Relaxed structures from a DFT study of interstitial H near the interface of Si4O5N2 on Si(001)

They can include metastable forms and reference structures, such as a clean host or a free molecule. Learned potentials proposed many of the starting structures, and made any amorphous part.

A periodic cell (H13N44O108Si308, net moment 1 μB), relaxed in HSE06:
473
Lattice="11.5491 11.5491 0 -11.5491 11.5491 0 -0.5436 -0.5228 28.8671" pbc="T T T"
O -0.642 7.274 0.165
O -0.642 18.829 0.171
O -11.166 11.35 0.333
O 0.383 11.351 0.34
O -8.254 11.317 0.352
O 3.292 11.318 0.351
Si -1.257 11.402 0.546
Si 10.291 11.415 0.534
Si -2.253 3.824 0.57
O 5.144 6.032 0.613
Si -6.612 11.251 0.637
Si 4.934 11.252 0.631
Si -2.254 15.375 0.57
O 5.14 17.58 0.616
Si 2.185 3.561 0.657
Si -6.983 7.541 0.68
Si 4.568 7.541 0.677
Si 2.195 15.115 0.677
Si -6.377 14.839 0.829
Si 5.175 14.838 0.835
Si -2.08 7.441 1.005
Si 2.269 7.583 1.042
Si -2.083 18.994 1.009
Si -9.712 11.35 1.142
Si 1.838 11.35 1.147
Si 2.27 19.133 1.051
Si -1.987 13.334 1.833
Si 9.561 13.335 1.836
O -5.992 8.076 1.856
O 5.554 8.076 1.856
Si 1.793 5.52 2.041
Si -1.993 9.564 1.99
Si 9.553 9.572 1.982
Si -6.087 16.786 2.049
Si -6.069 13.012 2.138
Si 5.48 13.009 2.14
Si 5.462 16.787 2.053
Si 1.798 17.073 2.054
Si -2.169 5.507 2.226
Si -9.711 13.38 2.242
Si -2.169 17.057 2.227
Si -6.015 9.665 2.301
Si 5.534 9.667 2.297
Si 1.842 13.378 2.251
Si 1.815 9.42 2.4
Si 1.814 20.973 2.402
Si -3.97 13.269 3.27
Si 7.578 13.267 3.271
Si -0.192 1.86 3.424
Si -4.156 5.597 3.421
Si -0.149 5.554 3.435
Si -3.934 9.647 3.404
Si 7.615 9.649 3.4
Si -0.192 13.408 3.425
Si -4.157 17.146 3.421
Si -0.15 17.104 3.439
Si 3.646 5.559 3.519
Si -0.208 9.448 3.537
Si 3.651 17.111 3.528
Si -0.212 21.001 3.533
Si -7.851 13.274 3.638
Si 3.701 13.272 3.644
Si -7.859 9.567 3.753
Si 3.691 9.566 3.751
Si -4.048 7.603 4.711
Si 7.5 7.603 4.708
Si -4.051 15.195 4.741
Si 7.497 15.195 4.741
Si -0.19 7.49 4.824
Si -0.181 11.447 4.793
Si 11.365 11.448 4.792
Si -3.965 11.483 4.825
Si 7.582 11.481 4.825
Si -0.192 19.042 4.822
Si -0.169 3.702 4.868
Si 3.7 7.512 4.882
Si -7.847 15.233 4.923
Si -0.169 15.25 4.87
Si 3.703 15.233 4.927
Si 3.702 19.065 4.887
Si 3.645 11.446 5.063
Si -7.905 11.45 5.06
Si -2.139 7.529 6.139
Si -2.141 19.078 6.139
Si -2.134 3.698 6.165
Si 1.75 3.682 6.241
Si 1.739 7.531 6.193
Si -5.903 7.556 6.191
Si 5.644 7.552 6.188
Si -5.888 11.428 6.227
Si -2.068 11.444 6.194
Si 5.661 11.423 6.229
Si 9.478 11.443 6.195
Si -5.901 15.219 6.22
Si -2.132 15.247 6.166
Si 1.75 15.23 6.243
Si 5.647 15.22 6.222
Si 1.738 19.082 6.193
Si -9.879 11.435 6.258
Si 1.671 11.434 6.261
Si -2.125 5.627 7.539
Si -2.096 9.479 7.506
Si 1.716 9.473 7.539
Si 9.448 9.477 7.507
Si -2.123 17.175 7.54
Si 1.714 21.024 7.537
Si 1.728 1.781 7.615
Si -5.896 5.626 7.554
Si 1.751 5.627 7.58
Si -5.923 9.484 7.555
Si 5.624 9.477 7.555
Si -5.916 13.317 7.598
Si -2.087 13.341 7.572
Si 1.73 13.329 7.618
Si 5.629 13.315 7.597
Si 9.457 13.341 7.571
Si -5.895 17.173 7.555
Si 1.751 17.176 7.581
Si -4.009 5.632 8.944
Si -0.191 5.632 8.921
Si 3.704 5.632 8.914
Si -7.894 9.499 8.868
Si -3.997 9.496 8.905
Si -0.186 9.486 8.901
Si 3.656 9.494 8.872
Si 7.547 9.486 8.908
Si -7.864 13.305 8.919
Si -4.001 13.31 8.942
Si 3.685 13.303 8.924
Si 7.541 13.309 8.94
Si -4.005 17.176 8.944
Si -0.188 17.181 8.924
Si 3.704 17.183 8.914
Si -0.188 21.037 8.899
Si -0.182 1.782 8.956
Si -0.179 13.33 8.96
Si -7.883 7.599 10.248
Si -0.17 -0.159 10.305
Si -4.017 3.685 10.267
Si -0.168 3.699 10.289
Si -4.004 7.587 10.267
Si -0.168 7.586 10.265
Si 3.668 7.593 10.252
Si 7.546 7.575 10.274
Si -7.879 11.385 10.28
Si -4.005 11.394 10.318
Si -0.167 11.389 10.31
Si 3.667 11.38 10.284
Si 7.529 11.389 10.31
Si -7.858 15.229 10.257
Si -4.009 15.231 10.273
Si -0.162 15.247 10.293
Si 3.695 15.23 10.259
Si -0.169 19.139 10.265
Si -2.105 3.651 11.608
Si 1.776 3.664 11.63
Si -2.078 7.61 11.619
Si 1.751 7.556 11.645
Si -5.952 7.671 11.587
Si 5.598 7.652 11.595
Si -5.965 11.395 11.647
Si -5.937 15.234 11.612
Si -2.094 15.197 11.617
Si 1.784 15.213 11.633
Si 5.613 15.24 11.618
Si 1.751 19.116 11.643
Si -2.075 19.152 11.627
Si -9.779 11.385 11.675
Si -2.076 11.402 11.69
Si 1.769 11.377 11.682
Si 5.577 11.388 11.655
Si 9.458 11.399 11.668
Si -2.054 5.62 12.833
Si -5.983 5.71 12.821
Si 5.559 5.687 12.832
Si -2.042 17.161 12.848
Si -2.103 1.765 13.039
Si 1.752 1.761 13.048
Si 1.762 5.589 12.96
Si -5.966 13.314 12.997
Si 5.58 13.312 13.002
Si 1.767 17.147 12.952
Si -9.739 9.47 13.065
Si -5.916 9.53 13.088
Si -2.092 9.493 13.069
Si 1.804 9.456 13.068
Si 5.634 9.512 13.091
Si 9.45 9.5 13.056
Si -2.079 13.322 13.064
Si 1.76 13.306 13.052
Si -4.016 5.787 14.031
Si -4.015 17.317 14.031
Si -0.209 5.446 14.25
Si 3.714 5.66 14.287
Si -0.186 16.993 14.264
Si 3.722 17.25 14.265
Si -0.187 1.715 14.421
Si -0.146 9.415 14.395
Si -4.055 13.293 14.367
Si 7.49 13.284 14.372
Si -7.858 13.36 14.406
Si 3.692 13.356 14.415
Si -0.152 20.988 14.372
Si 3.727 9.432 14.488
Si -7.817 9.476 14.495
Si -3.988 9.624 14.502
Si 7.566 9.622 14.503
Si -0.152 13.284 14.455
Si -4.214 3.874 15.273
Si -4.197 15.416 15.298
Si -0.108 7.363 15.544
Si -0.12 18.944 15.508
Si -3.992 7.55 15.588
Si -3.998 19.088 15.572
Si 3.624 3.791 15.718
Si 3.63 15.38 15.677
Si -0.284 3.609 15.822
Si -7.775 7.499 15.833
Si 3.764 7.454 15.846
Si -11.743 11.325 15.788
Si -0.189 11.319 15.793
Si 3.77 11.416 15.766
Si -7.808 11.458 15.791
Si -0.224 15.181 15.882
Si -3.945 11.547 16.021
Si 7.62 11.538 16.04
Si -2.504 3.863 16.763
Si -2.043 7.082 16.798
Si -2.467 15.419 16.777
Si -5.928 15.998 16.787
Si 5.612 16.003 16.764
Si -2.045 18.633 16.77
Si -5.748 6.803 16.937
Si 1.73 6.785 16.878
Si 5.809 6.797 16.935
Si 1.717 18.506 16.869
Si 1.706 4.32 17.021
Si 1.784 11.577 16.98
Si -9.803 11.752 16.977
H -9.819 13.252 16.963
Si 1.8 16.054 17.024
H 1.816 13.074 17.177
Si -5.976 11.533 17.297
Si 5.583 11.454 17.302
N -2.262 5.429 17.435
Si -1.916 11.504 17.428
N -2.214 16.987 17.427
Si 9.667 11.515 17.457
O -3.305 2.754 17.762
O -3.271 14.36 17.818
O 5.451 10.021 18.168
O -6.182 10.139 18.195
O 1.415 19.404 18.215
O 1.466 7.577 18.283
O -5.548 15.514 18.342
O 5.972 15.47 18.306
N -1.768 7.634 18.444
O -2.13 10.203 18.366
O 9.461 10.241 18.44
N -5.912 12.91 18.418
N 5.588 12.852 18.402
N -1.773 19.202 18.398
O -1.339 1.118 18.523
O 1.96 3.724 18.541
O -5.251 6.987 18.496
O 6.337 6.981 18.485
O -1.454 12.646 18.517
H 0.684 13.842 18.504
O 2.314 15.625 18.538
Si 6.832 14.122 18.578
Si -4.678 14.173 18.626
Si -1.86 6.008 18.974
Si -1.813 17.585 18.959
Si 1.938 11.081 19.248
Si -9.722 11.525 19.308
Si -2.176 8.971 19.406
Si -2.148 20.5 19.409
O -0.449 5.41 19.494
O 3.541 8.476 19.514
Si 4.523 9.784 19.509
Si -7.117 9.977 19.536
N 0.56 14 19.5
O -0.369 17.09 19.497
O -8.124 8.708 19.556
N 3.627 11.258 19.555
N -8.009 11.465 19.569
Si 1.944 8.113 19.717
Si 4.438 12.785 19.741
Si 1.817 19.992 19.659
Si -7.034 12.879 19.772
N 1.01 1.483 19.909
Si -4.417 7.093 19.886
Si -0.762 13.046 19.946
Si -4.38 18.614 19.878
Si -0.716 1.315 20.027
Si 1.891 3.013 20.002
N -3.752 8.695 20.021
N 7.832 8.666 20.029
N -10.372 10.04 20.004
Si 1.932 14.924 19.961
N -3.086 5.944 20.14
N 1.305 9.673 20.074
O -4.232 13.89 20.145
O 7.325 13.855 20.084
N -3.031 17.485 20.132
N 3.291 13.963 20.507
N -8.097 14.068 20.548
O 1.454 6.904 20.742
O -1.225 9.222 20.738
O -0.405 11.686 20.732
O 1.323 18.822 20.719
O -1.154 20.587 20.736
O 5.448 9.6 20.813
O -6.129 9.754 20.794
O 7.494 11.255 20.824
O -1.461 2.468 20.898
Si 0.422 5.607 20.851
H 6.162 6.823 20.913
H -5.424 6.881 20.928
O -3.976 11.285 20.897
O 10.597 11.541 20.912
Si 0.463 17.41 20.856
O 1.252 4.185 20.997
O -1.649 13.878 21.003
O 1.5 16.132 21.023
Si 7.038 9.728 21.09
Si -4.533 9.77 21.089
Si 0.038 10.191 21.116
Si 6.952 12.739 21.217
Si -0.087 21.755 21.162
N -6.249 12.673 21.328
N 5.264 12.713 21.295
Si -4.577 12.757 21.276
Si -2.565 5.642 21.744
Si -2.53 17.22 21.749
N -0.827 5.856 22.045
Si 3.759 13.11 22.025
H 2.835 11.971 22.061
H -8.736 12.084 22.066
Si -7.728 13.147 22.052
N -0.801 17.473 22.054
O -2.954 4.149 22.215
Si -2.364 2.651 22.258
O -2.936 15.745 22.265
O 7.893 13.224 22.44
Si -2.444 14.218 22.364
O -3.483 6.686 22.575
O -4.263 9.259 22.613
O 7.335 9.28 22.627
O 0.573 10.337 22.649
O -10.987 10.363 22.649
O -3.764 13.289 22.566
O -3.461 18.263 22.565
Si -4.353 7.809 23.328
Si 7.221 7.827 23.335
O -5.94 7.428 23.38
O 5.632 7.452 23.376
O -1.458 2.41 23.565
O -7.625 13.576 23.623
O 3.859 13.569 23.59
O -1.509 13.983 23.644
H 1.216 4.705 23.746
Si -0.617 6.152 23.733
H 1.372 16.474 23.683
Si -0.607 17.736 23.747
O -0.775 7.733 24.093
Si 0.988 10.875 24.145
O -0.789 19.317 24.1
Si -10.554 10.885 24.15
N 0.831 5.446 24.314
O 3.217 8.088 24.345
H -4.486 15.943 24.348
N 0.836 17.029 24.334
H -4.489 4.369 24.361
O -8.344 8.081 24.357
O -9.056 11.491 24.371
O 2.481 11.482 24.388
O -1.935 5.529 24.462
O -1.916 17.1 24.476
O 0.018 0.538 24.592
O 0.003 12.08 24.568
Si -6.862 7.511 24.707
Si 4.699 7.52 24.697
Si -1.09 1.652 24.939
N -3.75 7.745 24.931
Si -7.978 12.589 24.907
Si 3.552 12.596 24.899
N -3.74 19.305 24.941
Si -1.086 13.192 24.978
N 0.859 9.476 25.121
N 0.864 21.035 25.128
N -4.457 4.951 25.184
N -4.445 16.508 25.183
Si -3.189 6.089 25.325
Si -3.18 17.649 25.331
O -6.957 6.028 25.39
O 4.605 6.035 25.378
Si -0.657 8.743 25.361
O -6.653 11.813 25.421
O 4.892 11.836 25.408
Si -0.658 20.313 25.374
Si 2.177 8.492 25.543
O -1.782 9.891 25.479
O 9.77 9.913 25.491
Si -9.371 8.499 25.561
O 9.2 12.464 25.64
O -2.33 12.447 25.692
N -6.197 8.62 25.84
N 5.355 8.627 25.838
O -0.544 2.766 25.965
Si 1.328 5.538 25.964
N -4.296 10.549 26.048
N 7.249 10.56 26.046
O -0.51 14.293 25.998
Si 1.334 17.102 25.982
Si -4.517 8.829 26.051
Si 7.035 8.839 26.055
O -8.511 13.512 26.123
O 3.029 13.523 26.116
Si -5.826 5.148 26.184
O 1.79 7.065 26.207
Si -5.82 16.703 26.179
O 1.804 18.627 26.248
Si -2.665 10.988 26.298
Si 8.877 11.017 26.285
O 2.463 4.468 26.391
O 2.464 16.027 26.411
O -0.661 7.9 26.734
O -8.611 9.38 26.668
O 2.93 9.361 26.665
Si -5.642 11.468 26.66
Si 5.896 11.475 26.651
O -0.659 19.46 26.741
N -6.46 15.234 26.805
N 5.085 15.229 26.81
N -2.69 6.164 26.945
N -0.015 5.238 27.006
Si -8.153 14.843 27.012
Si 3.392 14.844 27.019
N -0.018 16.796 27.006
N -2.689 17.723 26.953
Si -7.12 9.104 27.192
Si 4.426 9.103 27.186
Si -0.413 3.596 27.34
O -5.096 12.85 27.305
O 6.449 12.851 27.305
O -5.26 6.031 27.434
Si -1.099 6.5 27.429
Si -0.406 15.153 27.354
O -5.258 17.585 27.432
Si -1.099 18.059 27.435
O -4.116 8.378 27.563
O 7.432 8.387 27.569
N -6.473 10.542 27.892
N 5.064 10.549 27.881
O -2.354 10.962 27.89
O 9.196 11.014 27.878
Si -5.492 14.302 27.938
Si 6.057 14.301 27.941
Si -3.928 6.797 27.954
Si -3.93 18.354 27.958
O 0.698 2.833 28.217
O 0.696 14.4 28.247
O -1.691 3.561 28.293
O -7.198 7.902 28.25
O 4.357 7.905 28.25
O -1.697 15.121 28.29
O -4.139 3.422 28.512
O -4.142 14.972 28.516
H 1.209 7.292 28.551
H 1.205 18.839 28.562
N -8.376 14.543 28.727
N 3.176 14.538 28.734

A periodic cell (H13N44O108Si308, charge -1), relaxed in HSE06:
473
Lattice="11.5491 11.5491 0 -11.5491 11.5491 0 -0.5436 -0.5228 28.8671" pbc="T T T"
O -0.632 7.279 0.169
O -0.641 18.828 0.153
O -8.25 11.32 0.349
O 3.301 11.32 0.347
O -11.159 11.354 0.326
O 0.39 11.354 0.332
Si -1.251 11.414 0.529
Si 10.298 11.418 0.517
Si -2.251 3.829 0.579
O 5.156 6.03 0.618
Si -6.609 11.247 0.636
Si 4.942 11.247 0.633
Si -2.251 15.375 0.571
O 5.144 17.578 0.617
Si 2.188 3.568 0.671
Si -6.977 7.538 0.68
Si 4.577 7.537 0.681
Si 2.196 15.115 0.674
Si -6.371 14.841 0.839
Si 5.179 14.837 0.835
Si -2.072 7.445 1.006
Si 2.277 7.585 1.044
Si -2.078 18.994 0.996
Si 2.274 19.134 1.045
Si -9.707 11.353 1.14
Si 1.844 11.353 1.141
Si -1.983 13.335 1.832
Si 9.566 13.335 1.831
O -5.99 8.075 1.857
O 5.56 8.076 1.861
Si 1.795 5.526 2.049
Si -1.989 9.572 1.98
Si 9.557 9.574 1.969
Si 1.799 17.074 2.049
Si -6.064 13.008 2.139
Si 5.484 13.007 2.139
Si -6.078 16.787 2.058
Si 5.466 16.785 2.054
Si -2.169 5.513 2.231
Si -9.708 13.38 2.246
Si 1.845 13.379 2.248
Si -2.165 17.062 2.223
Si -6.012 9.664 2.301
Si 5.537 9.666 2.301
Si 1.82 9.424 2.398
Si 1.817 20.974 2.397
Si -3.965 13.272 3.27
Si 7.584 13.268 3.269
Si -0.19 1.861 3.424
Si -4.155 5.601 3.425
Si -0.148 5.56 3.44
Si -3.928 9.652 3.4
Si 7.621 9.651 3.397
Si -0.189 13.405 3.425
Si -0.148 17.107 3.436
Si -4.149 17.151 3.424
Si 3.652 5.563 3.522
Si -0.205 9.452 3.532
Si 3.652 17.111 3.524
Si -0.211 21.005 3.526
Si -7.846 13.276 3.639
Si 3.704 13.271 3.642
Si -7.857 9.569 3.751
Si 3.693 9.568 3.752
Si -4.043 7.609 4.71
Si 7.505 7.609 4.71
Si -4.047 15.2 4.743
Si 7.503 15.196 4.739
Si -0.187 7.496 4.826
Si -0.175 11.445 4.797
Si -3.956 11.487 4.823
Si 7.587 11.483 4.824
Si 11.366 11.451 4.79
Si -0.192 19.047 4.819
Si -0.166 3.705 4.869
Si 3.706 7.516 4.885
Si -7.842 15.236 4.925
Si 3.706 15.233 4.924
Si -0.171 15.25 4.864
Si 3.703 19.066 4.883
Si 3.649 11.449 5.064
Si -7.9 11.453 5.059
Si -2.136 7.533 6.143
Si -2.138 19.083 6.142
Si -2.129 3.702 6.167
Si 1.754 3.688 6.241
Si 1.745 7.534 6.195
Si -5.9 7.561 6.186
Si 5.649 7.558 6.192
Si -5.88 11.438 6.22
Si -2.063 11.445 6.198
Si 5.665 11.426 6.229
Si 9.481 11.447 6.196
Si -5.898 15.231 6.223
Si -2.131 15.248 6.169
Si 1.747 15.226 6.232
Si 5.652 15.22 6.218
Si 1.738 19.085 6.188
Si -9.876 11.443 6.254
Si 1.679 11.428 6.267
Si -5.891 5.628 7.546
Si -2.119 5.63 7.543
Si -5.912 9.494 7.542
Si -2.088 9.479 7.514
Si 1.733 9.467 7.55
Si 9.451 9.483 7.511
Si -2.129 17.179 7.543
Si 1.718 21.032 7.528
Si 1.732 1.788 7.613
Si 1.758 5.631 7.585
Si 5.628 9.482 7.559
Si -5.91 13.327 7.595
Si -2.084 13.343 7.577
Si 1.731 13.329 7.614
Si 5.635 13.318 7.597
Si 9.461 13.346 7.573
Si -5.898 17.184 7.565
Si 1.741 17.171 7.565
Si -7.882 9.52 8.847
Si -4.007 5.633 8.943
Si -0.181 5.636 8.926
Si 3.703 5.647 8.934
Si -3.996 9.498 8.905
Si -0.171 9.483 8.905
Si 3.673 9.485 8.894
Si 7.547 9.496 8.914
Si -7.859 13.325 8.915
Si -4.001 13.317 8.945
Si 3.687 13.301 8.917
Si 7.545 13.314 8.945
Si -0.193 17.18 8.92
Si 3.696 17.174 8.886
Si -0.181 21.044 8.895
Si -0.176 1.787 8.955
Si -0.172 13.328 8.962
Si -4.011 17.186 8.955
Si -7.884 7.6 10.187
Si 3.693 15.229 10.245
Si -0.164 -0.152 10.305
Si -4.016 3.689 10.274
Si -0.159 3.701 10.291
Si -4.001 7.587 10.267
Si -0.148 7.586 10.275
Si 3.681 7.595 10.302
Si 7.537 7.591 10.284
Si -7.872 11.407 10.265
Si -4.007 11.396 10.315
Si -0.152 11.385 10.31
Si 3.673 11.383 10.285
Si 7.535 11.397 10.321
Si -7.851 15.242 10.271
Si -4.014 15.239 10.28
Si -0.166 15.248 10.293
Si -0.169 19.143 10.253
Si -5.982 7.638 11.542
Si -2.095 3.655 11.609
Si 1.78 3.677 11.64
Si -2.064 7.616 11.613
Si -5.972 11.406 11.645
Si -5.934 15.237 11.635
Si -2.099 15.195 11.621
Si 1.787 15.223 11.623
Si 5.603 15.23 11.616
Si 1.773 19.145 11.593
Si -2.077 19.173 11.615
Si 1.754 7.584 11.693
Si 5.617 7.638 11.657
Si -9.767 11.412 11.665
Si -2.07 11.392 11.669
Si 1.784 11.381 11.691
Si 5.576 11.395 11.662
Si 9.468 11.406 11.679
Si -2.03 5.626 12.826
Si -5.988 5.696 12.815
Si -2.023 17.184 12.819
Si 5.627 5.663 12.909
Si 1.828 17.193 12.895
Si -2.094 1.776 13.047
Si 1.792 5.598 12.98
Si -9.743 9.489 13.029
Si -5.981 9.488 13.013
Si -5.957 13.32 13.021
Si -2.096 13.3 13.046
Si 1.761 13.316 13.043
Si 5.571 13.313 13.017
Si 1.758 1.775 13.061
Si -2.1 9.494 13.059
Si 1.774 9.493 13.133
Si 5.606 9.536 13.115
Si 9.445 9.507 13.07
Si -4.007 5.76 13.999
Si -3.922 17.248 14.118
Si -0.119 17.11 14.162
Si -0.186 5.495 14.256
Si 3.746 5.645 14.32
Si 3.732 17.236 14.284
Si -0.18 1.752 14.44
Si -4.074 9.56 14.373
Si -4.048 13.18 14.388
Si -0.164 13.284 14.416
Si 7.494 13.286 14.372
Si -7.859 13.356 14.432
Si 3.678 13.36 14.434
Si -0.133 21.037 14.359
Si -7.85 9.454 14.473
Si -0.197 9.539 14.466
Si 7.541 9.63 14.504
Si 3.715 9.457 14.554
Si -4.163 3.871 15.273
Si -3.94 15.287 15.372
Si -0.106 7.433 15.531
Si -4.014 7.538 15.513
Si -0.051 19.006 15.494
Si -3.978 19.106 15.588
Si -0.055 15.288 15.662
Si 3.678 15.371 15.723
Si -0.228 -0.195 15.803
Si -0.224 3.666 15.831
Si 3.715 3.783 15.768
Si -7.777 7.489 15.839
Si -7.894 11.42 15.783
Si 3.671 11.459 15.839
Si 3.79 7.435 15.88
Si -0.377 11.455 15.915
Si -4.047 11.331 15.952
Si 7.586 11.55 16.044
Si -2.068 7.157 16.741
Si -5.715 15.854 16.748
Si -2.442 3.927 16.757
Si -2.08 15.565 16.761
Si 5.674 16.016 16.766
Si -1.981 18.811 16.754
Si 5.849 6.697 16.941
Si -5.734 6.815 16.91
Si 1.716 6.893 16.917
Si 1.739 18.455 16.905
Si 1.771 4.38 17.05
Si -9.85 11.74 17.016
Si 1.653 11.793 17.019
H -9.828 13.24 17.019
H 1.734 13.292 17.02
Si 1.8 15.961 17.032
Si -6.097 11.362 17.285
Si 5.542 11.542 17.307
N -2.131 17.176 17.323
N -2.246 5.509 17.405
Si 9.628 11.55 17.474
Si -2.235 11.783 17.598
O -3.228 2.821 17.771
O -3.471 12.983 17.759
H -2.067 14.805 18.02
O 1.402 7.839 18.231
O -6.364 9.987 18.203
O 5.359 10.153 18.221
O -5.156 15.185 18.168
O 1.402 19.371 18.231
O 6.056 15.528 18.324
N -1.852 7.758 18.376
N 5.648 12.932 18.413
N -1.745 19.306 18.424
O -1.329 1.147 18.525
O 1.992 3.718 18.544
O 6.29 6.919 18.507
O -5.23 7 18.465
O 9.384 10.314 18.492
O -2.325 10.423 18.54
N -6.07 12.705 18.468
O 1.984 15.294 18.532
O -1.186 12.668 18.607
Si -4.657 13.696 18.574
Si 6.915 14.176 18.587
Si -1.853 6.127 18.931
Si -1.819 17.661 18.907
O -0.419 5.572 19.443
Si -2.255 9.065 19.397
Si -9.77 11.483 19.357
Si 1.83 11.552 19.351
O -0.424 17.042 19.449
Si -2.213 20.559 19.446
O 3.41 8.713 19.562
Si -7.206 9.892 19.606
Si 4.411 9.99 19.553
N 3.551 11.496 19.595
Si 1.806 8.414 19.68
O -8.197 8.617 19.689
N -8.091 11.38 19.71
Si 1.746 19.914 19.706
Si -7.099 12.785 19.848
Si 4.54 12.914 19.778
N 1.015 1.502 19.929
Si -4.423 7.086 19.871
Si -4.413 18.619 19.88
Si -0.704 1.348 20.027
Si 1.899 3.049 20.02
N 7.748 8.689 20.009
N -10.456 9.979 20.026
N 1.181 10.029 20.037
N 1.073 13.084 20.002
Si 1.934 14.626 20.018
N -3.054 5.981 20.115
N -3.799 8.687 20.055
Si -0.653 12.908 20.101
O -4.205 13.757 20.119
O 7.418 13.862 20.084
N -3.037 17.526 20.088
N -8.108 14.058 20.591
N 3.501 14.123 20.564
O 1.359 7.152 20.693
O -1.214 9.106 20.705
O 1.289 18.674 20.71
Si 0.44 5.757 20.807
O -6.186 9.707 20.841
O 5.376 9.751 20.828
O 7.545 11.253 20.846
Si 0.416 17.261 20.816
O -1.268 20.639 20.813
O -1.408 2.524 20.898
O 1.296 4.329 20.938
H -5.434 6.809 20.897
H 6.144 6.822 20.93
O 10.59 11.584 20.923
O -4.032 11.227 20.955
O -0.895 11.603 21.017
O -1.417 14.066 20.958
O 1.321 15.876 20.958
Si -4.592 9.729 21.129
Si 6.976 9.757 21.083
Si -0.103 10.216 21.172
Si 7.042 12.752 21.225
Si -0.147 21.768 21.192
Si -4.566 12.715 21.312
N 5.366 12.741 21.328
N -6.253 12.677 21.398
Si -2.535 5.675 21.716
Si -2.548 17.209 21.701
N -0.803 5.905 22.029
N -0.823 17.415 22.031
H -8.746 12.127 22.144
H 2.897 12.104 22.068
Si -7.729 13.179 22.111
Si 3.879 13.19 22.058
O -2.912 4.181 22.206
O -2.963 15.731 22.201
Si -2.303 2.693 22.26
Si -2.346 14.244 22.29
O 7.979 13.239 22.447
O -3.627 13.258 22.509
O -3.467 18.253 22.54
O -3.474 6.686 22.566
O 7.273 9.265 22.611
O -4.306 9.239 22.656
O 0.563 10.307 22.667
O -11.022 10.388 22.671
Si -4.358 7.78 23.339
Si 7.205 7.808 23.312
O -5.937 7.37 23.392
O 5.621 7.413 23.376
O -1.4 2.448 23.572
O 3.954 13.597 23.64
O -1.45 14.026 23.612
H 1.258 4.754 23.722
Si -0.604 6.17 23.723
O -7.631 13.614 23.682
H 1.254 16.302 23.716
Si -0.615 17.707 23.717
O -0.761 7.747 24.102
Si 0.996 10.88 24.142
O -0.769 19.291 24.077
Si -10.555 10.892 24.165
N 0.84 5.458 24.313
H -4.493 15.928 24.344
N 0.832 17.002 24.31
H -4.482 4.369 24.363
O -8.334 8.07 24.356
O 3.218 8.086 24.351
O -9.053 11.489 24.396
O 2.491 11.503 24.36
O -1.917 5.54 24.459
O -1.927 17.086 24.457
O 0.035 0.551 24.628
O 0.013 12.087 24.565
Si -6.857 7.492 24.714
Si 4.697 7.507 24.7
Si -1.08 1.666 24.944
N -3.744 7.733 24.938
Si -7.983 12.593 24.938
Si 3.575 12.593 24.904
Si -1.08 13.205 24.945
N -3.739 19.295 24.917
N 0.873 9.491 25.141
N 0.868 21.026 25.121
N -4.444 4.945 25.191
N -4.455 16.5 25.175
Si -3.173 6.085 25.327
Si -3.185 17.638 25.315
Si -0.654 20.296 25.347
O -6.954 6.019 25.417
O 4.595 6.027 25.389
Si -0.644 8.755 25.369
O -6.65 11.816 25.432
O 4.896 11.807 25.421
O -1.775 9.898 25.477
O 9.777 9.903 25.46
Si -9.37 8.487 25.552
Si 2.186 8.496 25.553
O -2.338 12.455 25.637
O 9.199 12.461 25.609
N -6.189 8.615 25.836
N 5.364 8.616 25.834
O -0.558 2.769 25.992
Si 1.336 5.541 25.964
Si -4.508 8.826 26.048
Si 7.045 8.829 26.037
N -4.29 10.549 26.048
N 7.26 10.551 26.037
O -0.517 14.287 25.996
Si 1.328 17.083 25.96
O 3.04 13.506 26.128
Si -5.813 5.14 26.194
O 1.798 7.067 26.217
O -8.519 13.496 26.168
Si -5.823 16.693 26.179
O 1.788 18.61 26.218
Si -2.66 11.006 26.277
Si 8.89 11.012 26.26
O 2.465 4.464 26.392
O 2.461 16.01 26.394
O -0.653 7.912 26.742
O -8.611 9.356 26.67
O 2.948 9.36 26.673
Si -5.637 11.463 26.665
Si 5.91 11.462 26.656
O -0.667 19.449 26.718
N -6.461 15.226 26.81
N 5.093 15.222 26.813
N -2.676 6.164 26.948
N -2.69 17.709 26.937
N -0.006 5.246 27.008
Si -8.155 14.842 27.029
Si 3.397 14.838 27.016
N -0.016 16.785 27.001
Si -7.114 9.095 27.188
Si 4.443 9.093 27.188
O -5.091 12.844 27.317
O 6.457 12.841 27.306
Si -0.408 3.609 27.356
O -5.245 6.02 27.445
Si -1.088 6.508 27.433
Si -0.406 15.145 27.351
O -5.256 17.578 27.428
Si -1.099 18.048 27.418
O -4.109 8.377 27.562
O 7.445 8.378 27.55
N -6.471 10.534 27.89
N 5.084 10.534 27.889
O -2.339 11.001 27.87
O 9.219 11.015 27.853
Si -5.49 14.298 27.944
Si 6.064 14.292 27.943
Si -3.925 18.346 27.945
Si -3.916 6.797 27.955
O 0.706 2.843 28.226
O -7.185 7.894 28.248
O 0.699 14.393 28.244
O -1.677 3.589 28.32
O 4.371 7.894 28.25
O -1.693 15.117 28.292
O -4.129 3.411 28.508
O -4.139 14.971 28.517
H 1.218 7.292 28.553
H 1.212 18.837 28.553
N 3.18 14.541 28.733
N -8.372 14.555 28.744
